Relaxed surfaces of SrAu4Cd2 (I4/mmm)

Miller indices refer to the conventional cell with roughly a = 7.2 Å, c = 5.5 Å. A slab's termination, or an adsorbate's site, needn't be the most stable one. Unless it was free, the lattice is the bulk crystal's, which may come from another functional.

A (110) slab with Au2Cd6 beyond the crystal's formula (Au18Cd14Sr4), relaxed in r2SCAN:
36
Lattice="5.8448 0 0 0.4635 9.8414 0 0 0 26.8022" pbc="T T F"
Cd 3.154 4.922 7.557
Au 0 -0.001 7.841
Cd 2.922 0 8.303
Cd 1.487 2.404 8.327
Cd 0.232 4.92 8.33
Cd 4.821 7.437 8.318
Au 4.416 2.534 8.66
Au 1.89 7.308 8.664
Sr 0.001 0.001 10.84
Au 2.801 1.535 10.823
Au 0.344 3.397 10.826
Au 5.965 6.447 10.824
Au 3.507 8.304 10.821
Sr 3.153 4.919 10.853
Au 4.498 2.461 12.841
Au 1.811 7.381 12.847
Cd 2.925 0.001 13.392
Cd 1.574 2.459 13.41
Cd 6.073 4.919 13.414
Cd 4.735 7.383 13.388
Au 0.002 0 13.961
Au 3.152 4.921 13.955
Sr 1.81 7.383 15.949
Au 1.698 0.925 15.979
Sr 4.498 2.459 15.962
Au 1.456 3.998 15.982
Au 4.843 5.855 15.978
Au 4.619 8.905 15.976
Au 3.073 4.993 18.138
Au 0.547 9.768 18.142
Cd 3.013 0.057 18.475
Cd 1.578 2.461 18.499
Cd 5.987 4.865 18.484
Cd 4.732 7.381 18.472
Au 4.5 2.461 18.961
Cd 1.809 7.379 19.245

A (110) slab with Au2Cd2 beyond the crystal's formula (Au10Cd6Sr2), relaxed in r2SCAN:
18
Lattice="5.6083 0 0 2.8041 5.1283 0 0 0 26.8022" pbc="T T F"
Au 0 0 7.862
Cd 1.402 2.564 8.313
Cd 4.206 2.564 8.313
Au 2.804 0 8.648
Sr 0 0 10.847
Au 2.804 1.923 10.815
Au 5.608 3.206 10.815
Au 2.804 0 12.853
Cd 1.402 2.564 13.401
Cd 4.206 2.564 13.401
Au 0 0 13.95
Sr 2.804 0 15.955
Au 5.608 1.923 15.987
Au 2.804 3.206 15.987
Au 0 0 18.154
Cd 1.402 2.564 18.489
Cd 4.206 2.564 18.489
Au 2.804 0 18.94

A (110) slab with Cd4 beyond the crystal's formula (Au8Cd8Sr2), relaxed in r2SCAN:
18
Lattice="5.6083 0 0 2.8041 5.1283 0 0 0 26.8022" pbc="T T F"
Cd 0 0 7.565
Cd 1.402 2.564 8.323
Cd 4.206 2.564 8.323
Au 2.804 0 8.615
Au 2.804 1.942 10.814
Au 5.608 3.187 10.814
Sr 0 0 10.868
Au 2.804 0 12.832
Cd 1.402 2.564 13.401
Cd 4.206 2.564 13.401
Au 0 0 13.97
Sr 2.804 0 15.934
Au 5.608 1.942 15.988
Au 2.804 3.187 15.988
Au 0 0 18.187
Cd 1.402 2.564 18.479
Cd 4.206 2.564 18.479
Cd 2.804 0 19.237

A (110) slab with Au6Cd2 beyond the crystal's formula (Au22Cd10Sr4), relaxed in r2SCAN:
36
Lattice="5.8448 0 0 0.4635 9.8414 0 0 0 26.8022" pbc="T T F"
Au 0.077 0.021 7.841
Au 3.072 4.907 7.822
Cd 6.005 4.965 8.238
Cd 1.576 2.464 8.285
Cd 3.453 9.807 8.262
Au 4.498 2.465 8.605
Au 1.808 7.384 8.575
Au 4.731 7.387 8.583
Au 2.797 1.567 10.792
Au 0.359 3.357 10.783
Sr 3.187 4.946 10.795
Sr 6.276 9.822 10.825
Au 6.044 6.367 10.851
Au 3.418 8.4 10.861
Au 4.506 2.457 12.841
Au 1.802 7.386 12.89
Cd 2.921 0.006 13.416
Cd 1.579 2.454 13.386
Cd 0.236 4.916 13.393
Cd 4.728 7.386 13.41
Au 3.161 4.916 13.913
Au 5.839 0.003 13.961
Au 1.545 3.902 15.941
Au 1.703 0.893 16.01
Sr 4.532 2.48 15.977
Au 4.764 5.935 15.951
Sr 1.776 7.356 16.007
Au 4.604 8.945 16.019
Au 0.232 4.915 18.219
Au 3.156 4.917 18.227
Au 0.465 9.837 18.197
Cd 1.51 2.495 18.54
Cd 3.387 9.838 18.517
Cd 4.803 7.337 18.564
Au 4.422 2.439 18.961
Au 1.891 7.395 18.981

A (110) slab with Au8 beyond the crystal's formula (Au24Cd8Sr4), relaxed in r2SCAN:
36
Lattice="5.6083 0 0 0 10.2565 0 0 0 26.8022" pbc="T T F"
Au 5.592 0 7.82
Au 2.82 5.128 7.82
Cd 1.402 2.564 8.239
Cd 1.402 7.692 8.239
Au 2.784 0 8.54
Au 0.021 5.128 8.54
Au 4.206 2.564 8.551
Au 4.206 7.692 8.551
Sr 5.519 0 10.785
Au 2.702 1.885 10.839
Au 0.103 3.243 10.839
Sr 2.893 5.128 10.785
Au 0.103 7.013 10.839
Au 2.702 8.371 10.839
Au 2.809 0 12.885
Au 5.603 5.128 12.885
Cd 1.402 2.564 13.401
Cd 4.206 2.564 13.401
Cd 1.402 7.692 13.401
Cd 4.206 7.692 13.401
Au 5.603 0 13.917
Au 2.809 5.128 13.917
Sr 2.893 0 16.017
Au 0.103 1.885 15.963
Au 2.702 3.243 15.963
Sr 5.519 5.128 16.017
Au 2.702 7.013 15.963
Au 0.103 8.371 15.963
Au 0.021 0 18.262
Au 4.206 2.564 18.251
Au 2.784 5.128 18.262
Au 4.206 7.692 18.251
Cd 1.402 2.564 18.564
Cd 1.402 7.692 18.564
Au 2.82 0 18.982
Au 5.592 5.128 18.982

A (110) slab with Au2Sr beyond the crystal's formula (Au10Cd4Sr3), relaxed in r2SCAN:
17
Lattice="5.6083 0 0 2.8041 5.1283 0 0 0 25.6565" pbc="T T F"
Sr 2.804 0 7.598
Au 5.608 2.046 7.724
Au 2.804 3.082 7.724
Au 0 0 9.665
Cd 1.402 2.564 10.327
Cd 4.206 2.564 10.327
Au 2.804 0 10.743
Sr 0 0 12.828
Au 2.804 1.905 12.828
Au 5.608 3.224 12.828
Au 2.804 0 14.914
Cd 1.402 2.564 15.329
Cd 4.206 2.564 15.329
Au 0 0 15.991
Au 5.608 2.046 17.932
Au 2.804 3.082 17.932
Sr 2.804 0 18.059
